Relaxed point defects in IrSi (Pnma)

Each is one defect in a periodic cell, named by the atoms that it adds and removes. Nearby atoms may have rearranged, and its site needn't be the most stable one. Unless it was free, the lattice is the bulk crystal's, which may come from another functional.

Cd in place of one Ir atom (CdIr31Si32), relaxed in r2SCAN:
64
Lattice="5.5415 -6.5006 6.2722 -5.5415 -6.5006 6.2722 -5.5415 -6.5006 -6.2722" pbc="T T T"
Si -4.543 -8.905 -2.758
Si -4.376 -5.688 -2.645
Ir -8.297 -10.511 -1.855
Ir -2.742 -7.329 -1.879
Ir -2.744 -4.045 -1.877
Ir -2.789 -10.42 -1.84
Ir -5.54 -10.494 -1.255
Ir -5.545 -7.266 -1.344
Si -7.293 -12.188 -0.451
Si -1.953 -12.184 -0.544
Si -7.297 -8.888 -0.392
Si -1.74 -8.915 -0.358
Si -1.714 -5.687 -0.422
Si -1.744 -2.457 -0.355
Si -3.786 -10.51 0.435
Si -3.765 -7.269 0.357
Cd 0.002 -12.188 1.113
Ir -5.554 -12.18 1.293
Ir 0.006 -8.932 1.301
Ir -5.53 -8.795 1.279
Ir 0.013 -5.685 1.296
Ir 0.005 -2.439 1.299
Ir -8.378 -12.188 1.79
Ir -2.723 -12.176 1.854
Ir -2.774 -8.86 1.854
Ir -2.753 -5.691 1.855
Si -6.507 -13.865 2.69
Si -6.512 -10.505 2.695
Si -1.121 -13.922 2.767
Si -1.114 -10.45 2.772
Si -0.971 -7.293 2.764
Si -0.974 -4.079 2.763
Si -4.536 -15.468 3.529
Si -4.582 -12.184 3.539
Si 0.999 -8.966 3.521
Si -4.536 -8.906 3.526
Si -4.492 -5.688 3.568
Si 1.016 -5.684 3.625
Ir -2.797 -13.767 4.445
Ir -2.796 -10.598 4.447
Ir 2.753 -7.45 4.436
Ir -2.754 -7.368 4.416
Ir -0.001 -10.612 4.931
Ir -5.542 -17.074 5.017
Ir -5.538 -13.866 4.978
Ir -5.539 -10.504 4.98
Ir 0.004 -7.372 5.022
Ir -5.542 -7.302 5.017
Si -1.772 -12.185 5.912
Si -1.749 -8.983 5.883
Si -3.672 -16.958 6.637
Si 1.778 -10.609 6.632
Si -3.672 -7.417 6.635
Si -3.793 -13.782 6.682
Si -3.792 -10.589 6.682
Si 1.757 -7.358 6.719
Ir 0.006 -12.19 7.563
Ir 0.014 -9.081 7.553
Ir -2.754 -15.372 8.127
Ir -2.752 -9 8.125
Ir 2.767 -9.021 8.131
Ir -2.771 -12.186 8.194
Si -1.018 -13.769 9.063
Si -1.016 -10.606 9.062

Cd in place of one Si atom (CdIr32Si31), relaxed in r2SCAN:
64
Lattice="5.5415 -6.5006 6.2722 -5.5415 -6.5006 6.2722 -5.5415 -6.5006 -6.2722" pbc="T T T"
Si -4.519 -8.949 -2.765
Cd -4.471 -5.688 -2.516
Ir -8.342 -10.631 -1.92
Ir -2.778 -10.598 -1.92
Ir -2.748 -7.563 -1.75
Ir -2.748 -3.813 -1.75
Ir -5.555 -10.619 -1.341
Ir -5.624 -7.644 -1.116
Si -1.863 -5.688 -0.47
Si -7.253 -12.189 -0.423
Si -1.722 -12.189 -0.447
Si -7.349 -9.076 -0.358
Si -1.72 -9.045 -0.334
Si -1.72 -2.331 -0.334
Si -3.768 -10.633 0.332
Si -3.796 -7.417 0.462
Ir 0.005 -12.189 1.2
Ir -5.463 -12.189 1.332
Ir -5.52 -9.194 1.311
Ir 0.028 -9.12 1.298
Ir -0.05 -5.688 1.263
Ir 0.028 -2.256 1.298
Ir -8.216 -12.189 1.758
Ir -2.835 -5.688 1.773
Ir -2.714 -12.189 1.878
Ir -2.743 -9.103 1.866
Si -1.026 -7.349 2.638
Si -1.026 -4.027 2.638
Si -0.991 -13.767 2.859
Si -6.568 -13.734 2.864
Si -6.568 -10.643 2.864
Si -0.991 -10.61 2.859
Si -4.606 -5.688 3.446
Si 0.986 -5.688 3.426
Si -4.537 -15.394 3.517
Si -4.537 -8.983 3.517
Si 1.023 -8.928 3.507
Si -4.438 -12.189 3.646
Ir 2.764 -7.279 4.352
Ir -2.8 -7.245 4.352
Ir -2.778 -13.919 4.477
Ir -2.778 -10.458 4.477
Ir -5.555 -17.033 4.897
Ir -5.555 -7.344 4.897
Ir -0.013 -7.258 4.931
Ir -5.539 -13.83 5.056
Ir -5.539 -10.547 5.056
Ir -0.082 -10.232 5.156
Si -1.754 -12.189 5.803
Si -1.807 -8.8 5.915
Si -3.822 -17.139 6.586
Si -3.822 -7.238 6.586
Si 1.774 -7.244 6.604
Si -3.755 -13.883 6.725
Si -3.755 -10.495 6.725
Si 1.746 -10.459 6.734
Ir -0.043 -12.189 7.491
Ir 0.022 -8.683 7.583
Ir -2.754 -15.634 8.121
Ir -2.795 -12.189 8.055
Ir 2.798 -8.773 8.138
Ir -2.754 -8.743 8.121
Si -0.999 -13.886 8.885
Si -0.999 -10.491 8.885
